Relaxed structures from a DFT study of CH3CCH2N(CH3)CH3 adsorbed on Al/Ni-terminated NiAl(110)

They can include metastable forms and reference structures, such as a clean host or a free molecule. Learned potentials proposed many of the starting structures, and made any amorphous part.

A slab (Al32C5H11NNi32), relaxed in rev-vdW-DF2 with the first 32 atoms held:
81
Lattice="9.9787 0 0 -3.3262 9.408 0 0 0 22.5" pbc="T T F"
Ni 0 0 6
Al 2.495 0 6
Ni 4.989 0 6
Al 7.484 0 6
Al -0.832 2.352 6
Ni 1.663 2.352 6
Al 4.158 2.352 6
Ni 6.652 2.352 6
Ni -1.663 4.704 6
Al 0.832 4.704 6
Ni 3.326 4.704 6
Al 5.821 4.704 6
Al -2.495 7.056 6
Ni 0 7.056 6
Al 2.495 7.056 6
Ni 4.989 7.056 6
Al 0.832 1.176 8.037
Ni 3.326 1.176 8.037
Al 5.821 1.176 8.037
Ni 8.316 1.176 8.037
Ni 0 3.528 8.037
Al 2.495 3.528 8.037
Ni 4.989 3.528 8.037
Al 7.484 3.528 8.037
Al -0.832 5.88 8.037
Ni 1.663 5.88 8.037
Al 4.158 5.88 8.037
Ni 6.653 5.88 8.037
Ni -1.663 8.232 8.037
Al 0.832 8.232 8.037
Ni 3.326 8.232 8.037
Al 5.821 8.232 8.037
Al -0.823 2.362 10.044
Al 4.17 2.36 10.023
Ni 6.663 2.36 10.007
Ni -1.664 4.71 10.024
Al 0.829 4.695 10.046
Ni 3.315 4.696 10.01
Al 5.819 4.7 10.034
Al 2.493 7.039 10.033
Ni -0.017 7.058 10.037
Ni 1.663 9.4 10.013
Al 4.164 9.403 10.037
Ni 0.007 0.01 10.133
Ni 1.656 2.306 10.095
Al -2.487 7.081 10.11
Ni 5.012 7.066 10.053
Al -0.837 9.402 10.076
Ni 3.436 1.224 11.93
Ni 8.317 1.183 11.922
Ni 3.327 8.207 11.934
Ni 0.005 3.542 11.983
Ni 4.997 3.517 11.964
Ni 6.628 5.822 11.955
Ni 1.661 5.853 11.97
Al 5.87 1.171 12.104
Al 2.504 3.535 12.143
Al -0.841 5.878 12.149
Al 4.141 5.851 12.104
Al 0.899 8.197 12.108
Ni -1.517 8.271 12.115
Al 7.491 3.518 12.152
Al 0.779 1.205 12.339
Al 5.8 8.191 12.311
C -1.867 9.382 13.801
H 3.359 1.121 14.023
N 5.891 8.264 14.439
C 2.648 0.502 14.609
H 8.671 0.905 14.569
H 6.072 6.163 14.665
H 3.986 9.161 14.672
C -2.663 8.549 14.789
H 4.416 6.808 14.887
H -2.164 7.575 14.937
C 5.025 9.343 14.978
C 5.483 6.992 15.082
H -0.082 9.094 15.065
H 2.293 1.151 15.437
H -2.667 9.049 15.783
H 5.098 9.357 16.08
H 5.644 7.057 16.173

A slab (Al32C5H11NNi32), relaxed in rev-vdW-DF2 with the first 32 atoms held:
81
Lattice="9.9787 0 0 -3.3262 9.408 0 0 0 22.5" pbc="T T F"
Ni 0 0 6
Al 2.495 0 6
Ni 4.989 0 6
Al 7.484 0 6
Al -0.832 2.352 6
Ni 1.663 2.352 6
Al 4.158 2.352 6
Ni 6.652 2.352 6
Ni -1.663 4.704 6
Al 0.832 4.704 6
Ni 3.326 4.704 6
Al 5.821 4.704 6
Al -2.495 7.056 6
Ni 0 7.056 6
Al 2.495 7.056 6
Ni 4.989 7.056 6
Al 0.832 1.176 8.037
Ni 3.326 1.176 8.037
Al 5.821 1.176 8.037
Ni 8.316 1.176 8.037
Ni 0 3.528 8.037
Al 2.495 3.528 8.037
Ni 4.989 3.528 8.037
Al 7.484 3.528 8.037
Al -0.832 5.88 8.037
Ni 1.663 5.88 8.037
Al 4.158 5.88 8.037
Ni 6.653 5.88 8.037
Ni -1.663 8.232 8.037
Al 0.832 8.232 8.037
Ni 3.326 8.232 8.037
Al 5.821 8.232 8.037
Ni 0.001 0.009 10.02
Al 2.492 0.006 10.04
Al 7.483 0.007 10.05
Ni 1.639 2.346 10.011
Al 4.131 2.327 10.005
Al 0.833 4.711 10.034
Ni 0.013 7.082 10.004
Al 2.507 7.062 10.046
Ni 1.668 9.402 10.022
Al 9.129 2.349 10.052
Ni 6.646 2.389 10.093
Ni 3.343 4.727 10.062
Al 5.824 4.711 10.111
Ni 8.296 4.679 10.08
Ni 4.997 7.033 10.073
Al -2.493 7.057 10.062
Ni 4.846 3.413 11.903
Ni -0.017 3.538 11.937
Ni 3.307 1.167 11.971
Ni 8.301 1.18 11.99
Ni 1.683 5.908 11.956
Ni 3.325 8.228 11.97
Ni -1.631 8.28 11.964
Al 5.811 1.151 12.148
Al 2.429 3.521 12.095
Al -0.793 5.923 12.055
Ni 6.635 5.921 12.067
Al 5.832 8.256 12.104
Al 0.815 1.188 12.166
Al 0.841 8.24 12.175
Al 7.492 3.525 12.359
Al 4.15 5.894 12.382
C 6.877 4.852 13.789
H 5.082 3.624 14.035
H -1.026 5.33 14.382
C 5.573 4.517 14.492
N 4.482 5.571 14.466
H 5.816 7.202 14.66
H 2.996 4.082 14.751
C 7.921 5.362 14.785
H 2.453 5.758 15.049
H -2.223 6.4 15.126
C 4.915 6.81 15.149
H 4.116 7.562 15.079
C 3.288 5.053 15.175
H 5.75 4.269 15.562
H 7.94 4.719 15.687
H 3.51 4.922 16.248
H 5.14 6.598 16.209

A slab (Al32C5H11NNi32), relaxed in rev-vdW-DF2 with the first 32 atoms held:
81
Lattice="9.9787 0 0 -3.3262 9.408 0 0 0 22.5" pbc="T T F"
Ni 0 0 6
Al 2.495 0 6
Ni 4.989 0 6
Al 7.484 0 6
Al -0.832 2.352 6
Ni 1.663 2.352 6
Al 4.158 2.352 6
Ni 6.652 2.352 6
Ni -1.663 4.704 6
Al 0.832 4.704 6
Ni 3.326 4.704 6
Al 5.821 4.704 6
Al -2.495 7.056 6
Ni 0 7.056 6
Al 2.495 7.056 6
Ni 4.989 7.056 6
Al 0.832 1.176 8.037
Ni 3.326 1.176 8.037
Al 5.821 1.176 8.037
Ni 8.316 1.176 8.037
Ni 0 3.528 8.037
Al 2.495 3.528 8.037
Ni 4.989 3.528 8.037
Al 7.484 3.528 8.037
Al -0.832 5.88 8.037
Ni 1.663 5.88 8.037
Al 4.158 5.88 8.037
Ni 6.653 5.88 8.037
Ni -1.663 8.232 8.037
Al 0.832 8.232 8.037
Ni 3.326 8.232 8.037
Al 5.821 8.232 8.037
Ni 0.015 0.006 10.023
Ni 4.991 0 10.019
Al -0.826 2.354 10.022
Ni 8.293 4.709 10.024
Al 2.496 7.048 10.02
Ni 4.995 7.042 10.024
Ni -0.007 7.077 10.027
Al 4.179 9.393 10.042
Al 2.509 0.025 10.093
Ni 6.642 2.347 10.051
Ni 1.704 2.379 10.098
Al 4.164 2.354 10.062
Al 0.813 4.715 10.056
Ni 3.31 4.656 10.096
Al 5.798 4.679 10.097
Al -2.494 7.063 10.055
Ni 8.333 1.205 11.945
Ni -0.059 3.523 11.948
Ni 1.647 5.937 11.946
Ni 3.316 8.193 11.944
Ni 6.662 5.909 11.98
Ni -1.673 8.228 11.99
Al 5.864 1.111 12.068
Al 0.84 1.166 12.109
Ni 3.43 1.267 12.114
Al 7.451 3.553 12.132
Al 4.174 5.873 12.091
Al 0.814 8.252 12.148
Ni 4.892 3.413 12.167
Al -0.836 5.887 12.152
Al 5.812 8.245 12.154
Al 2.375 3.62 12.354
C 4.501 2.153 13.69
H 6.501 1.083 14.064
N 2.483 3.549 14.468
C 5.603 1.503 14.568
H 0.725 2.384 14.732
H 4.07 4.937 14.682
H 2.43 5.66 14.7
C 3.422 2.43 14.751
H 2.823 1.517 14.907
H 0.499 4.141 14.901
C 3.036 4.806 15.033
C 1.176 3.305 15.124
H 5.195 0.669 15.17
H 6.012 2.267 15.257
H 3.906 2.655 15.725
H 3.031 4.746 16.136
H 1.315 3.215 16.215

A slab (Al32C5H11NNi32), relaxed in rev-vdW-DF2 with the first 32 atoms held:
81
Lattice="9.9787 0 0 -3.3262 9.408 0 0 0 22.5" pbc="T T F"
Ni 0 0 6
Al 2.495 0 6
Ni 4.989 0 6
Al 7.484 0 6
Al -0.832 2.352 6
Ni 1.663 2.352 6
Al 4.158 2.352 6
Ni 6.652 2.352 6
Ni -1.663 4.704 6
Al 0.832 4.704 6
Ni 3.326 4.704 6
Al 5.821 4.704 6
Al -2.495 7.056 6
Ni 0 7.056 6
Al 2.495 7.056 6
Ni 4.989 7.056 6
Al 0.832 1.176 8.037
Ni 3.326 1.176 8.037
Al 5.821 1.176 8.037
Ni 8.316 1.176 8.037
Ni 0 3.528 8.037
Al 2.495 3.528 8.037
Ni 4.989 3.528 8.037
Al 7.484 3.528 8.037
Al -0.832 5.88 8.037
Ni 1.663 5.88 8.037
Al 4.158 5.88 8.037
Ni 6.653 5.88 8.037
Ni -1.663 8.232 8.037
Al 0.832 8.232 8.037
Ni 3.326 8.232 8.037
Al 5.821 8.232 8.037
Al 2.499 0.014 10.023
Al 4.155 2.349 10.035
Ni 1.668 2.365 10.007
Al 9.141 2.357 10.038
Al 0.838 4.716 10.043
Ni 3.332 4.705 10.024
Ni 4.995 7.04 10.036
Al 2.486 7.051 10.046
Ni 1.659 9.396 10.011
Al 4.142 9.401 10.032
Ni 6.645 9.406 10.013
Ni 6.655 2.377 10.053
Ni -1.657 4.715 10.135
Al 5.842 4.719 10.11
Ni -0.042 7.035 10.095
Al 7.48 7.05 10.076
Ni 8.293 1.167 11.934
Ni 0.009 3.534 11.921
Ni -1.655 8.353 11.93
Ni 3.314 1.18 11.964
Ni 4.947 3.486 11.957
Ni 1.672 5.888 11.983
Ni 3.301 8.22 11.97
Al 0.811 1.221 12.104
Al 5.8 1.151 12.105
Al 4.158 5.87 12.149
Ni 6.638 6.031 12.113
Al 0.835 8.243 12.143
Al 5.765 8.283 12.106
Al 2.486 3.532 12.152
Al 7.457 3.492 12.314
Al -0.791 5.843 12.341
C 7.797 6.073 13.802
H -1.732 8.246 14.025
N 7.513 3.607 14.441
H -0.356 3.836 14.566
C -2.082 7.37 14.609
H 9.038 2.155 14.677
H 5.489 3.02 14.682
C 7.272 5.042 14.783
H 6.69 1.71 14.902
H 6.181 5.167 14.907
C 8.834 3.19 14.979
C 6.478 2.772 15.094
H 6.925 7.662 15.059
H -1.359 7.25 15.441
H 7.719 5.215 15.786
H -1.156 3.269 16.08
H 6.486 2.951 16.184

A slab (Al32C5H11NNi32), relaxed in rev-vdW-DF2 with the first 32 atoms held:
81
Lattice="9.9787 0 0 -3.3262 9.408 0 0 0 22.5" pbc="T T F"
Ni 0 0 6
Al 2.495 0 6
Ni 4.989 0 6
Al 7.484 0 6
Al -0.832 2.352 6
Ni 1.663 2.352 6
Al 4.158 2.352 6
Ni 6.652 2.352 6
Ni -1.663 4.704 6
Al 0.832 4.704 6
Ni 3.326 4.704 6
Al 5.821 4.704 6
Al -2.495 7.056 6
Ni 0 7.056 6
Al 2.495 7.056 6
Ni 4.989 7.056 6
Al 0.832 1.176 8.037
Ni 3.326 1.176 8.037
Al 5.821 1.176 8.037
Ni 8.316 1.176 8.037
Ni 0 3.528 8.037
Al 2.495 3.528 8.037
Ni 4.989 3.528 8.037
Al 7.484 3.528 8.037
Al -0.832 5.88 8.037
Ni 1.663 5.88 8.037
Al 4.158 5.88 8.037
Ni 6.653 5.88 8.037
Ni -1.663 8.232 8.037
Al 0.832 8.232 8.037
Ni 3.326 8.232 8.037
Al 5.821 8.232 8.037
Al -0.828 2.347 10.034
Ni 1.652 2.333 10.002
Al 4.164 2.351 10.024
Ni 6.67 2.367 10.006
Ni -1.66 4.698 10.011
Ni 3.323 4.712 10.043
Al 5.83 4.716 10.041
Al -2.493 7.055 10.042
Ni 4.967 7.09 10.044
Al -0.843 9.395 10.044
Ni 6.648 9.403 10.03
Al 0.849 4.716 10.09
Ni 0.042 7.074 10.103
Ni 1.639 9.37 10.075
Al 4.148 9.405 10.072
Al 2.482 7.041 10.155
Ni 3.332 1.165 11.918
Al 5.848 1.21 12.042
Ni 8.349 1.208 11.969
Ni -0.019 3.473 11.966
Ni 5.006 3.532 11.953
Ni 6.674 5.883 11.978
Ni -1.656 8.208 11.979
Al 2.508 3.44 12.072
Al -0.845 5.846 12.074
Al 4.218 5.862 12.076
Ni 3.376 8.23 12.127
Al 0.851 1.151 12.165
Al 7.487 3.532 12.17
Ni 1.69 5.726 12.187
Al 5.845 8.238 12.163
Al 0.818 8.262 12.334
C 2.199 8.337 13.824
H 5.387 1.124 14.232
N 1.757 5.886 14.381
H -0.115 6.872 14.626
C 5.644 0.162 14.72
H 3.453 4.627 14.658
H -0.18 5.079 14.692
H 3.572 6.894 14.707
C 2.495 7.138 14.715
H 1.866 3.824 14.859
C 2.432 4.748 15.047
C 0.402 5.968 14.978
H 6.661 0.283 15.137
H 4.939 0.087 15.572
H 2.253 7.387 15.773
H 2.48 4.919 16.14
H 0.477 6.01 16.081
